Relaxed structures: Fm-3m BaO(100) on Fm-3m BaS(100)

5 cells of BaO(100) on 4 of BaS(100), with [031] along [011]; the film is strained by +3.6% and +3.6% in the plane and −1.9% along its normal. The learned potential PET-MAD placed the film on the substrate, for up to three pairs of terminations. DFT then relaxed up to 6 Å on each side of the interface, with the rest of the substrate held and the rest of the film rigid, and the same atoms of each slab alone.

The interface (59 Ba, 35 O and 24 S atoms), relaxed in r2SCAN+rVV10:
118
Lattice="9.034 0 0 0 9.034 0 0 0 50.4" pbc="T T F"
S 0.002 0.002 7.662
S 4.519 0.002 7.662
Ba 2.262 2.259 7.656
Ba 6.779 2.259 7.656
S 0.002 4.519 7.662
S 4.519 4.519 7.662
Ba 2.262 6.776 7.656
Ba 6.779 6.776 7.656
Ba 0.004 0.004 10.796
Ba 4.521 0.004 10.796
S 2.26 2.264 10.788
S 6.777 2.264 10.788
Ba 0.004 4.521 10.796
Ba 4.521 4.521 10.796
S 2.26 6.781 10.788
S 6.777 6.781 10.788
S 0 0 14.005
S 4.517 0 14.005
Ba 2.259 2.259 14.005
Ba 6.775 2.259 14.005
S 0 4.517 14.005
S 4.517 4.517 14.005
Ba 2.259 6.775 14.005
Ba 6.775 6.775 14.005
Ba 0 0 17.199
Ba 4.517 0 17.199
S 2.259 2.259 17.199
S 6.775 2.259 17.199
Ba 0 4.517 17.199
Ba 4.517 4.517 17.199
S 2.259 6.775 17.199
S 6.775 6.775 17.199
Ba 2.256 2.262 20.318
S 4.522 0.008 20.408
Ba 6.773 2.264 20.413
S 4.506 4.524 20.412
S 9.027 4.51 20.413
Ba 2.256 6.773 20.413
Ba 6.773 6.771 20.442
S 0.005 9.028 20.409
S 2.255 2.256 23.386
Ba 4.568 0.156 23.582
S 6.772 2.258 23.634
Ba 8.978 4.356 23.617
Ba 4.349 4.574 23.616
S 2.255 6.787 23.634
S 6.769 6.778 23.638
Ba 0.149 8.984 23.583
Ba 2.27 2.271 26.518
O 8.871 3.713 26.514
O 3.707 4.707 26.515
Ba 7.374 0.398 26.62
O 4.701 0.843 26.554
Ba 6.204 4.177 26.626
Ba 0.382 6.216 26.622
Ba 4.159 7.387 26.624
O 0.838 8.877 26.553
O 6.792 6.801 26.958
O 7.578 0.577 29.22
Ba 4.926 1.389 29.201
Ba 8.654 3.186 29.198
O 5.98 4.003 29.22
Ba 3.172 4.934 29.198
O 0.555 5.992 29.22
O 3.98 7.59 29.22
Ba 1.375 8.662 29.202
O 2.26 2.286 29.274
Ba 6.785 6.808 29.388
Ba 7.691 0.476 31.946
O 4.981 1.38 31.946
Ba 2.271 2.283 31.946
O 8.594 3.187 31.946
Ba 5.884 4.09 31.946
O 3.174 4.993 31.946
Ba 0.464 5.897 31.946
O 6.788 6.8 31.946
Ba 4.077 7.704 31.946
O 1.367 8.607 31.946
O 7.691 0.476 34.651
Ba 4.981 1.38 34.651
O 2.271 2.283 34.651
Ba 8.594 3.187 34.651
O 5.884 4.09 34.651
Ba 3.174 4.993 34.651
O 0.464 5.897 34.651
Ba 6.788 6.8 34.651
O 4.077 7.704 34.651
Ba 1.367 8.607 34.651
Ba 7.691 0.476 37.355
O 4.981 1.38 37.355
Ba 2.271 2.283 37.355
O 8.594 3.187 37.355
Ba 5.884 4.09 37.355
O 3.174 4.993 37.355
Ba 0.464 5.897 37.355
O 6.788 6.8 37.355
Ba 4.077 7.704 37.355
O 1.367 8.607 37.355
O 7.67 0.473 40.135
Ba 4.984 1.383 40.078
O 2.249 2.28 40.135
Ba 8.598 3.19 40.078
O 5.863 4.087 40.135
Ba 3.177 4.997 40.078
O 0.443 5.894 40.135
Ba 6.791 6.804 40.078
O 4.056 7.701 40.135
Ba 1.37 8.611 40.078
O 4.97 1.36 42.621
O 8.584 3.167 42.621
O 3.163 4.974 42.621
O 6.777 6.781 42.621
O 1.357 8.588 42.621
Ba 7.687 0.472 42.73
Ba 2.267 2.279 42.73
Ba 5.88 4.086 42.73
Ba 0.46 5.893 42.73
Ba 4.073 7.7 42.73

The strained slab of Fm-3m BaO(100) alone (35 Ba and 35 O atoms), relaxed in r2SCAN+rVV10:
70
Lattice="9.034 0 0 0 9.034 0 0 0 30.24" pbc="T T F"
Ba 7.737 0.503 7.06
Ba 2.317 2.309 7.06
Ba 5.93 4.116 7.06
Ba 0.509 5.923 7.059
Ba 4.123 7.73 7.06
O 4.761 1.271 7.174
O 8.376 3.077 7.174
O 2.955 4.885 7.174
O 6.569 6.692 7.174
O 1.149 8.498 7.174
O 7.679 0.473 9.649
O 2.258 2.281 9.649
O 5.872 4.087 9.649
O 0.452 5.894 9.649
O 4.065 7.701 9.649
Ba 5.015 1.401 9.708
Ba 8.629 3.208 9.708
Ba 3.208 5.015 9.708
Ba 6.823 6.822 9.708
Ba 1.402 8.627 9.707
Ba 7.692 0.482 12.421
O 4.982 1.386 12.421
Ba 2.272 2.289 12.421
O 8.595 3.193 12.421
Ba 5.885 4.096 12.421
O 3.175 4.999 12.421
Ba 0.465 5.903 12.421
O 6.789 6.806 12.421
Ba 4.079 7.71 12.421
O 1.368 8.613 12.421
O 7.692 0.482 15.125
Ba 4.982 1.386 15.125
O 2.272 2.289 15.125
Ba 8.595 3.193 15.125
O 5.885 4.096 15.125
Ba 3.175 4.999 15.125
O 0.465 5.903 15.125
Ba 6.789 6.806 15.125
O 4.079 7.71 15.125
Ba 1.368 8.613 15.125
Ba 7.692 0.482 17.83
O 4.982 1.386 17.83
Ba 2.272 2.289 17.83
O 8.595 3.193 17.83
Ba 5.885 4.096 17.83
O 3.175 4.999 17.83
Ba 0.465 5.903 17.83
O 6.789 6.806 17.83
Ba 4.079 7.71 17.83
O 1.368 8.613 17.83
O 7.671 0.479 20.609
Ba 4.985 1.389 20.553
O 2.251 2.286 20.609
Ba 8.599 3.196 20.553
O 5.864 4.093 20.609
Ba 3.178 5.003 20.553
O 0.444 5.9 20.609
Ba 6.792 6.81 20.553
O 4.057 7.707 20.609
Ba 1.371 8.617 20.553
O 4.971 1.367 23.095
O 8.585 3.173 23.095
O 3.165 4.98 23.095
O 6.778 6.787 23.095
O 1.358 8.594 23.095
Ba 7.688 0.478 23.205
Ba 2.268 2.285 23.205
Ba 5.881 4.092 23.205
Ba 0.461 5.899 23.205
Ba 4.074 7.706 23.205
